Relaxed structures: Fm-3m VH2(111) on R-3c InF3(01-12)

4 cells of VH2(111) on 1 of InF3(01-12), with [1-21] along [2-1-10]; the film is strained by −0.8% and −2.8% in the plane and +0.9% along its normal. The learned potential PET-MAD placed the film on the substrate, for up to three pairs of terminations. DFT then relaxed up to 6 Å on each side of the interface, with the rest of the substrate held and the rest of the film rigid, and the same atoms of each slab alone.

The interface (30 F, 32 H, 10 In and 16 V atoms), relaxed in r2SCAN+rVV10:
88
Lattice="5.0827 0 0 0 5.7461 0 0 0 40.96" pbc="T T F"
F 1.65 5.462 6.578
F 3.549 3.515 7.749
F 4.266 0.676 7.838
In 2.543 5.303 8.302
In 5.052 2.406 8.549
F 1.706 1.412 8.957
F 0.923 4.131 9.028
F 3.249 5.039 10.269
F 4.193 2.148 10.393
F 0.872 0.093 11.627
F 1.653 2.967 11.632
In 0 1.875 12.232
In 2.541 4.748 12.232
F 3.409 0.795 12.832
F 4.215 3.668 12.832
F 0.805 1.563 14.124
F 1.736 4.436 14.124
F 3.409 2.33 15.417
F 4.215 5.204 15.417
In 0 1.25 16.017
In 2.541 4.123 16.017
F 1.673 0.17 16.616
F 0.868 3.043 16.616
F 4.277 0.938 17.909
F 3.347 3.811 17.909
F 1.673 1.705 19.201
F 0.868 4.579 19.201
In 2.535 3.503 19.738
In 0.03 0.614 19.867
F 3.372 5.322 20.227
F 4.19 2.412 20.383
F 1.696 3.154 21.619
F 0.952 0.331 21.778
F 4.301 4.102 22.443
F 3.681 0.888 22.498
In 3.002 2.678 23.108
In 0.069 5.606 23.692
F 2.026 4.115 24.296
F 1.95 1.328 24.363
F 4.657 2.552 24.432
H 3.051 5.551 25.725
H 0.362 4.149 25.79
H 0.373 1.156 25.863
H 2.954 2.673 25.9
V 2.099 1.215 26.407
V 4.633 2.655 26.423
V 2.099 4.133 26.392
V 4.643 5.519 26.487
H 3.771 1.22 27.033
H 1.241 2.673 26.961
H 3.764 4.089 27.034
H 1.244 5.538 27.022
H 2.108 1.229 28.212
H 4.642 2.663 28.227
H 2.106 4.098 28.201
H 4.648 5.536 28.269
V 3.784 1.234 28.844
V 1.243 2.663 28.812
V 3.781 4.093 28.846
V 1.255 5.535 28.836
H 0.394 1.228 29.463
H 2.919 2.663 29.462
H 0.392 4.098 29.463
H 2.933 5.537 29.467
H 3.801 1.225 30.651
H 1.259 2.662 30.651
H 3.801 4.098 30.651
H 1.259 5.535 30.651
V 0.4 1.227 31.272
V 2.941 2.663 31.272
V 0.4 4.1 31.272
V 2.941 5.536 31.272
H 2.083 1.224 31.905
H 4.624 2.661 31.905
H 2.083 4.097 31.905
H 4.624 5.534 31.905
H 0.399 1.218 33.088
H 2.941 2.655 33.088
H 0.399 4.091 33.088
H 2.941 5.527 33.088
V 2.08 1.219 33.65
V 4.621 2.655 33.65
V 2.08 4.092 33.65
V 4.621 5.528 33.65
H 3.772 1.217 34.453
H 1.23 2.654 34.453
H 3.772 4.09 34.453
H 1.23 5.527 34.453

The strained slab of Fm-3m VH2(111) alone (32 H and 16 V atoms), relaxed in r2SCAN+rVV10:
48
Lattice="5.0827 0 0 0 5.7461 0 0 0 22.4" pbc="T T F"
H 0.418 1.222 6.708
H 2.96 2.658 6.708
H 0.419 4.095 6.708
H 2.96 5.532 6.708
V 2.104 1.222 7.562
V 4.646 2.659 7.562
V 2.104 4.095 7.562
V 4.645 5.532 7.562
H 3.782 1.222 8.141
H 1.241 2.659 8.141
H 3.783 4.095 8.141
H 1.241 5.532 8.141
H 2.108 1.224 9.327
H 4.649 2.66 9.327
H 2.108 4.097 9.327
H 4.649 5.533 9.327
V 3.789 1.224 9.973
V 1.247 2.66 9.973
V 3.789 4.097 9.973
V 1.248 5.534 9.973
H 0.39 1.224 10.602
H 2.931 2.661 10.602
H 0.39 4.098 10.602
H 2.931 5.534 10.602
H 3.798 1.224 11.791
H 1.257 2.661 11.791
H 3.798 4.097 11.791
H 1.257 5.534 11.791
V 0.398 1.226 12.413
V 2.939 2.662 12.413
V 0.398 4.099 12.413
V 2.939 5.535 12.413
H 2.081 1.224 13.046
H 4.622 2.66 13.046
H 2.081 4.097 13.046
H 4.622 5.533 13.046
H 0.397 1.217 14.228
H 2.938 2.654 14.228
H 0.397 4.09 14.228
H 2.938 5.527 14.228
V 2.078 1.218 14.791
V 4.619 2.655 14.791
V 2.078 4.091 14.791
V 4.619 5.528 14.791
H 3.769 1.216 15.593
H 1.228 2.653 15.593
H 3.769 4.089 15.593
H 1.228 5.526 15.593
